Relaxed structures: Fm-3m K2O(110) on Cc Cu2GeSe3(010)

3 cells of K2O(110) on 2 of Cu2GeSe3(010), with [1-12] along [101]; the film is strained by +1.5% and +0.5% in the plane and −0.7% along its normal. The learned potential PET-MAD placed the film on the substrate, for up to three pairs of terminations. DFT then relaxed up to 6 Å on each side of the interface, with the rest of the substrate held and the rest of the film rigid, and the same atoms of each slab alone.

The interface (32 Cu, 16 Ge, 54 K, 27 O and 48 Se atoms), relaxed in r2SCAN+rVV10:
177
Lattice="-4.5255 6.4211 0 -8.9833 -6.4211 0 0 0 56" pbc="T T F"
Se -9.167 0.842 6.805
Se -2.412 0.841 6.805
Se -6.918 -2.438 6.9
Se -4.689 3.983 6.9
Ge -4.931 -3.416 7.57
Ge -2.702 3.005 7.57
Cu -7.264 -0.235 7.697
Cu -0.509 -0.234 7.697
Cu -10.108 0.118 8.899
Cu -3.354 0.118 8.899
Se -7.903 -5.548 9.044
Cu -7.948 -3.128 8.976
Se -10.214 -2.309 9.008
Se -3.46 -2.309 9.008
Se -5.674 0.874 9.044
Cu -5.719 3.293 8.976
Ge -6.862 0.155 10.945
Ge -0.108 0.155 10.945
Cu -4.514 -3.216 10.971
Se -6.797 -2.346 10.969
Se -9.137 0.816 10.985
Se -2.382 0.816 10.985
Cu -2.285 3.204 10.971
Se -4.568 4.075 10.969
Se -7.89 -5.561 12.974
Ge -7.999 -3.069 12.999
Se -10.265 -2.385 12.973
Se -3.511 -2.385 12.973
Cu -10.145 0 12.982
Cu -3.391 0 12.982
Se -5.661 0.86 12.974
Ge -5.77 3.352 12.999
Se -6.814 -2.346 14.916
Cu -6.842 0.034 14.889
Cu -0.087 0.034 14.889
Se -9.077 0.865 14.928
Se -2.323 0.865 14.928
Se -4.586 4.075 14.916
Cu -4.579 -3.177 14.956
Cu -2.35 3.244 14.956
Ge -10.262 0.141 16.846
Ge -3.507 0.141 16.846
Se -8.003 -5.595 16.872
Cu -7.882 -3.21 16.862
Se -10.152 -2.351 16.87
Se -3.398 -2.351 16.87
Se -5.774 0.826 16.872
Cu -5.654 3.211 16.862
Ge -4.622 -3.069 18.89
Se -6.888 -2.385 18.864
Cu -6.768 0 18.874
Cu -0.014 0 18.874
Se -9.038 0.86 18.866
Se -2.284 0.86 18.866
Ge -2.393 3.352 18.89
Se -4.659 4.036 18.864
Se -7.929 -5.556 20.82
Cu -7.956 -3.177 20.847
Se -10.192 -2.346 20.808
Se -3.437 -2.346 20.808
Cu -10.219 0.034 20.78
Cu -3.464 0.034 20.78
Se -5.7 0.865 20.82
Cu -5.727 3.244 20.847
Ge -6.884 0.141 22.737
Ge -0.13 0.141 22.737
Cu -4.505 -3.21 22.754
Se -6.775 -2.351 22.762
Se -9.151 0.826 22.763
Se -2.397 0.826 22.763
Cu -2.276 3.211 22.754
Se -4.546 4.07 22.762
Se -10.253 -2.366 24.749
Ge -5.779 3.357 24.748
Se -7.932 -5.593 24.783
Ge -7.989 -3.078 24.768
Se -3.499 -2.335 24.75
Cu -10.182 0.02 24.78
Cu -3.402 0.049 24.806
Se -5.678 0.878 24.779
Se -6.707 -2.233 26.579
Cu -0.264 0.011 26.645
Cu -6.903 0.199 26.75
Se -9.153 0.971 26.735
Se -4.579 4.031 26.664
Cu -11.172 -3.14 26.808
Cu -4.355 -3.101 26.844
Se -2.471 0.899 26.853
Cu -8.493 -3.384 27.668
Cu -6.263 2.676 27.765
Se -8.121 -5.552 28.594
Ge -10.297 0.29 28.71
Se -10.152 -2.128 28.764
Ge -3.495 0.009 28.845
Se -3.338 -2.38 28.934
Se -5.859 0.585 28.888
K -6.315 -2.855 29.781
K -3.924 3.291 29.816
O -9.861 0.943 30.276
O -2.955 0.617 30.369
K -9.997 -4.425 31.102
K -7.62 1.89 31.272
K -12.211 -0.248 31.541
K -9.286 -1.256 31.713
O -2.677 3.778 32.054
K -2.247 -1.191 32.324
K -4.059 1.655 32.545
O -9.341 -5.824 33.438
O -6.327 2.757 33.383
K -6.899 -4.214 33.583
O -7.898 -1.867 33.724
K -4.292 4.439 33.92
K -10.099 -3.289 34.027
K -6.527 0.223 34.155
K -8.056 3.365 35.419
K -2.081 0.878 35.716
K -9.485 -0.884 35.78
O -4.41 -0.352 35.785
K -12.48 0.148 35.875
O -10.3 1.685 35.879
K -6.454 -2.174 35.965
K -4.994 2.263 35.951
O -2.807 3.816 35.968
K -7.299 -4.187 38.052
K -10.305 -3.117 38.052
O -8.059 -1.512 38.052
K -2.808 -0.977 38.052
K -5.814 0.093 38.052
O -0.562 0.629 38.052
K -8.819 1.164 38.052
O -6.573 2.769 38.052
K -4.328 4.374 38.052
K -6.556 -2.047 40.276
K -9.562 -0.977 40.276
O -4.311 -0.442 40.276
K -12.568 0.093 40.276
K -2.065 1.164 40.276
O -10.322 1.699 40.276
K -5.071 2.234 40.276
K -8.076 3.304 40.276
O -2.825 3.839 40.276
K -7.299 -4.187 42.499
K -10.305 -3.117 42.499
O -8.059 -1.512 42.499
K -2.808 -0.977 42.499
K -5.814 0.093 42.499
O -0.562 0.629 42.499
K -8.819 1.164 42.499
O -6.573 2.769 42.499
K -4.328 4.374 42.499
K -6.556 -2.047 44.723
K -9.562 -0.977 44.723
O -4.311 -0.442 44.723
K -12.568 0.093 44.723
K -2.065 1.164 44.723
O -10.322 1.699 44.723
K -5.071 2.234 44.723
K -8.076 3.304 44.723
O -2.825 3.839 44.723
K -7.317 -4.178 46.919
K -10.285 -3.128 46.917
K -2.788 -0.988 46.917
K -5.831 0.103 46.919
K -8.799 1.153 46.917
K -4.345 4.383 46.919
O -8.061 -1.513 47.053
O -0.563 0.628 47.053
O -6.575 2.768 47.053
O -4.307 -0.45 48.948
O -10.319 1.69 48.948
O -2.821 3.831 48.948
K -6.447 -2.083 49.224
K -9.643 -0.952 49.227
K -12.459 0.057 49.224
K -2.146 1.189 49.227
K -4.961 2.198 49.224
K -8.157 3.329 49.227

The strained slab of Fm-3m K2O(110) alone (54 K and 27 O atoms), relaxed in r2SCAN+rVV10:
81
Lattice="-4.5255 6.4211 0 -8.9833 -6.4211 0 0 0 32" pbc="T T F"
K -6.291 -2.018 7.064
K -9.497 -0.909 7.064
K -12.305 0.132 7.06
K -1.998 1.236 7.065
K -4.809 2.252 7.064
K -8.005 3.385 7.063
O -11.654 -2.531 7.35
O -4.15 -0.393 7.354
O -10.162 1.75 7.35
O -9.393 -5.737 9.23
O -7.905 -1.458 9.23
O -6.421 2.822 9.233
K -7.163 -4.12 9.37
K -10.126 -3.08 9.37
K -2.627 -0.939 9.374
K -5.675 0.157 9.372
K -8.639 1.2 9.368
K -4.197 4.44 9.364
K -6.396 -1.995 11.546
K -9.419 -0.92 11.543
K -12.411 0.146 11.544
K -1.92 1.22 11.547
K -4.909 2.287 11.546
K -7.931 3.358 11.544
O -11.659 -2.523 11.598
O -4.162 -0.388 11.599
O -10.177 1.752 11.603
O -9.4 -5.737 13.764
K -7.154 -4.131 13.764
K -10.16 -3.061 13.764
O -7.914 -1.456 13.764
K -2.662 -0.921 13.764
K -5.668 0.15 13.764
K -8.674 1.22 13.764
O -6.428 2.825 13.764
K -4.182 4.43 13.764
O -11.662 -2.526 15.988
K -6.411 -1.991 15.988
K -9.417 -0.921 15.988
O -4.165 -0.386 15.988
K -12.422 0.15 15.988
K -1.919 1.22 15.988
O -10.177 1.755 15.988
K -4.925 2.29 15.988
K -7.931 3.36 15.988
O -9.4 -5.737 18.212
K -7.154 -4.131 18.212
K -10.16 -3.061 18.212
O -7.914 -1.456 18.212
K -2.662 -0.921 18.212
K -5.668 0.15 18.212
K -8.674 1.22 18.212
O -6.428 2.825 18.212
K -4.182 4.43 18.212
O -11.662 -2.526 20.435
K -6.411 -1.991 20.435
K -9.417 -0.921 20.435
O -4.165 -0.386 20.435
K -12.422 0.15 20.435
K -1.919 1.22 20.435
O -10.177 1.755 20.435
K -4.925 2.29 20.435
K -7.931 3.36 20.435
K -7.172 -4.122 22.632
K -10.14 -3.072 22.63
K -2.642 -0.932 22.63
K -5.686 0.159 22.632
K -8.654 1.208 22.63
K -4.2 4.439 22.632
O -9.401 -5.737 22.765
O -7.915 -1.457 22.765
O -6.429 2.824 22.765
O -11.659 -2.534 24.66
O -4.161 -0.394 24.66
O -10.173 1.747 24.66
K -6.302 -2.027 24.937
K -9.497 -0.896 24.94
K -12.313 0.113 24.937
K -2 1.245 24.94
K -4.816 2.254 24.937
K -8.012 3.385 24.94
